Relaxed crystal structures

Zr3Ga2N2 (R-3m), relaxed in r2SCAN:
{"group": "R-3m", "cell": {"a": 3.218, "c": 36.044}, "sites": [["Zr", "3a", 0, 0, 0], ["Zr", "6c", 0, 0, 0.4061], ["Ga", "6c", 0, 0, 0.1372], ["N", "6c", 0, 0, 0.2965]]}

Zr3Ga2N2 (P-3m1), relaxed in r2SCAN:
{"group": "P-3m1", "cell": {"a": 3.222, "c": 12.208}, "sites": [["Zr", "1a", 0, 0, 0], ["Zr", "2d", "2/3", "1/3", 0.2163], ["Ga", "2c", 0, 0, 0.3992], ["N", "2d", "1/3", "2/3", 0.1082]]}

Zr3GaBiN2 (P21/m), relaxed in r2SCAN:
{"group": "P2_1/m", "cell": {"a": 5.626, "b": 3.274, "c": 12.719, "beta": 90.18}, "sites": [["Zr", "2e", 0.2501, 0.25, -0.0001], ["Zr", "2e", 0.9182, 0.25, 0.2071], ["Zr", "2e", 0.4198, 0.75, 0.2063], ["N", "2e", 0.584, 0.25, 0.1006], ["N", "2e", 0.0847, 0.75, 0.1023], ["Ga", "2e", 0.2562, 0.25, 0.3756], ["Bi", "2e", 0.746, 0.75, 0.4003]]}

Zr3Ga2N2 (P-6m2), relaxed in r2SCAN:
{"group": "P-6m2", "cell": {"a": 3.225, "c": 12.222}, "sites": [["Zr", "1a", 0, 0, 0], ["Zr", "2i", "2/3", "1/3", 0.2162], ["Ga", "2g", 0, 0, 0.3998], ["N", "2h", "1/3", "2/3", 0.1153]]}

Zr3GaBiN2 (Imm2), relaxed in r2SCAN:
{"group": "Imm2", "cell": {"a": 3.27, "b": 25.42, "c": 5.614}, "sites": [["Zr", "2a", 0, 0, 0.0005], ["Zr", "2b", 0, 0.5, 0], ["Zr", "4d", 0, 0.1049, 0.667], ["Zr", "4d", 0, 0.3959, 0.667], ["N", "4d", 0, 0.0541, 0.3335], ["N", "4d", 0, 0.4453, 0.333], ["Ga", "4d", 0, 0.1882, 0.0049], ["Bi", "4d", 0, 0.2995, 0.9928]]}

Zr4In2GaN2 (P3m1), relaxed in r2SCAN:
{"group": "P3m1", "cell": {"a": 6.573, "c": 17.227}, "sites": [["In", "1a", 0, 0, 0], ["Ga", "3d", 0.506, 0.494, 0.0001], ["Zr", "1b", "1/3", "2/3", 0.1296], ["Zr", "3d", 0.8319, 0.1681, 0.1335], ["N", "1c", "2/3", "1/3", 0.2069], ["N", "3d", 0.1678, 0.8322, 0.2057], ["Zr", "1a", 0, 0, 0.2768], ["Zr", "3d", 0.4989, 0.5011, 0.2783], ["Ga", "1b", "1/3", "2/3", 0.4119], ["In", "3d", 0.8337, 0.1663, 0.4191], ["In", "1b", "1/3", "2/3", 0.572], ["In", "3d", 0.8336, 0.1664, 0.5813], ["Zr", "1a", 0, 0, 0.7235], ["Zr", "3d", 0.4987, 0.5013, 0.7219], ["N", "1c", "2/3", "1/3", 0.7927], ["N", "3d", 0.1675, 0.8325, 0.7947], ["Zr", "1b", "1/3", "2/3", 0.8705], ["Zr", "3d", 0.8318, 0.1682, 0.8666]]}

Zr4GaPb2N2 (P3m1), relaxed in r2SCAN:
{"group": "P3m1", "cell": {"a": 6.613, "c": 17.639}, "sites": [["Pb", "1a", 0, 0, 0], ["Ga", "3d", 0.5037, 0.4963, 0.0001], ["Zr", "1b", "1/3", "2/3", 0.1271], ["Zr", "3d", 0.8311, 0.1689, 0.1307], ["N", "1c", "2/3", "1/3", 0.2006], ["N", "3d", 0.1675, 0.8325, 0.1995], ["Zr", "1a", 0, 0, 0.2703], ["Zr", "3d", 0.4985, 0.5015, 0.2721], ["Ga", "1b", "1/3", "2/3", 0.401], ["Pb", "3d", 0.8328, 0.1672, 0.4123], ["Pb", "1b", "1/3", "2/3", 0.5743], ["Pb", "3d", 0.8334, 0.1666, 0.588], ["Zr", "1a", 0, 0, 0.7296], ["Zr", "3d", 0.4983, 0.5017, 0.7283], ["N", "1c", "2/3", "1/3", 0.7988], ["N", "3d", 0.1672, 0.8328, 0.8008], ["Zr", "1b", "1/3", "2/3", 0.8731], ["Zr", "3d", 0.8309, 0.1691, 0.8693]]}

Zr4Cd2GaN2 (R3m), relaxed in r2SCAN:
{"group": "R3m", "cell": {"a": 6.561, "c": 50.247}, "sites": [["Cd", "3a", 0, 0, 0], ["Ga", "9b", 0.5068, 0.4932, 0], ["Zr", "3a", 0, 0, 0.3778], ["Zr", "3a", 0, 0, 0.289], ["Zr", "9b", 0.8327, 0.1673, 0.0459], ["Zr", "9b", 0.833, 0.167, 0.9541], ["N", "3a", 0, 0, 0.7371], ["N", "3a", 0, 0, 0.5961], ["N", "9b", 0.1685, 0.8315, 0.0704], ["N", "9b", 0.1672, 0.8328, 0.9295], ["Zr", "3a", 0, 0, 0.0947], ["Zr", "3a", 0, 0, 0.9044], ["Zr", "9b", 0.4994, 0.5006, 0.0953], ["Zr", "9b", 0.4997, 0.5003, 0.9053], ["Ga", "3a", 0, 0, 0.4749], ["Cd", "9b", 0.8349, 0.1651, 0.1435], ["Cd", "3a", 0, 0, 0.1902], ["Cd", "9b", 0.8279, 0.1721, 0.8557]]}

Zr20Cd7Ga5N12 (P3m1), relaxed in r2SCAN:
{"group": "P3m1", "cell": {"a": 6.525, "c": 19.386}, "sites": [["Cd", "1a", 0, 0, 0], ["Ga", "3d", 0.5077, 0.4923, 0.0004], ["Zr", "1b", "1/3", "2/3", 0.114], ["Zr", "3d", 0.8327, 0.1673, 0.119], ["N", "1c", "2/3", "1/3", 0.1843], ["N", "3d", 0.1681, 0.8319, 0.1843], ["Zr", "1a", 0, 0, 0.2518], ["Zr", "3d", 0.4994, 0.5006, 0.2522], ["N", "1b", "1/3", "2/3", 0.3192], ["N", "3d", 0.8331, 0.1669, 0.3202], ["Zr", "1c", "2/3", "1/3", 0.3855], ["Zr", "3d", 0.1663, 0.8337, 0.3854], ["Ga", "1a", 0, 0, 0.5038], ["Cd", "3d", 0.4938, 0.5062, 0.5117], ["Ga", "1b", "1/3", "2/3", 0.6338], ["Cd", "3d", 0.8381, 0.1619, 0.6266], ["Zr", "1a", 0, 0, 0.7548], ["Zr", "3d", 0.4992, 0.5008, 0.7519], ["N", "1c", "2/3", "1/3", 0.8169], ["N", "3d", 0.1689, 0.8311, 0.8175], ["Zr", "1b", "1/3", "2/3", 0.8853], ["Zr", "3d", 0.8325, 0.1675, 0.8808]]}

Zr16Cd5Ga5N8 (R3m), relaxed in r2SCAN:
{"group": "R3m", "cell": {"a": 6.557, "c": 92.742}, "sites": [["Cd", "3a", 0, 0, 0], ["Ga", "9b", 0.5055, 0.4945, 0], ["Zr", "3a", 0, 0, 0.3576], ["Zr", "3a", 0, 0, 0.3091], ["Zr", "9b", 0.8332, 0.1668, 0.0248], ["Zr", "9b", 0.8332, 0.1668, 0.9752], ["N", "3a", 0, 0, 0.7048], ["N", "3a", 0, 0, 0.6285], ["N", "9b", 0.1666, 0.8334, 0.0382], ["N", "9b", 0.1666, 0.8334, 0.9618], ["Zr", "3a", 0, 0, 0.0521], ["Zr", "3a", 0, 0, 0.9478], ["Zr", "9b", 0.5002, 0.4998, 0.0515], ["Zr", "9b", 0.5002, 0.4998, 0.9485], ["Cd", "3a", 0, 0, 0.4097], ["Cd", "3a", 0, 0, 0.257], ["Ga", "9b", 0.8267, 0.1733, 0.0764], ["Ga", "9b", 0.8274, 0.1726, 0.9237], ["Zr", "3a", 0, 0, 0.1005], ["Zr", "3a", 0, 0, 0.8996], ["Zr", "9b", 0.5002, 0.4998, 0.1012], ["Zr", "9b", 0.5007, 0.4993, 0.8988], ["N", "3a", 0, 0, 0.7813], ["N", "3a", 0, 0, 0.5522], ["N", "9b", 0.1661, 0.8339, 0.1146], ["N", "9b", 0.1649, 0.8351, 0.8855], ["Zr", "3a", 0, 0, 0.4615], ["Zr", "3a", 0, 0, 0.2057], ["Zr", "9b", 0.8336, 0.1664, 0.1277], ["Zr", "9b", 0.834, 0.166, 0.872], ["Cd", "3a", 0, 0, 0.154], ["Cd", "9b", 0.5054, 0.4946, 0.1546], ["Ga", "3a", 0, 0, 0.847], ["Cd", "9b", 0.4984, 0.5016, 0.8459]]}

Zr16Cd5Ga5N8 (P-6m2), relaxed in r2SCAN:
{"group": "P-6m2", "cell": {"a": 3.273, "c": 61.951}, "sites": [["Cd", "1a", 0, 0, 0], ["Zr", "2h", "1/3", "2/3", 0.0403], ["N", "2i", "2/3", "1/3", 0.06], ["Zr", "2g", 0, 0, 0.0807], ["Ga", "2h", "1/3", "2/3", 0.1166], ["Zr", "2g", 0, 0, 0.1525], ["N", "2i", "2/3", "1/3", 0.1731], ["Zr", "2h", "1/3", "2/3", 0.193], ["Cd", "2g", 0, 0, 0.2329], ["Cd", "2i", "2/3", "1/3", 0.2715], ["Zr", "2g", 0, 0, 0.3115], ["N", "2h", "1/3", "2/3", 0.3314], ["Zr", "2i", "2/3", "1/3", 0.3518], ["Ga", "2g", 0, 0, 0.3877], ["Zr", "2i", "2/3", "1/3", 0.4235], ["N", "2h", "1/3", "2/3", 0.4439], ["Zr", "2g", 0, 0, 0.4643], ["Ga", "1f", "2/3", "1/3", 0.5]]}
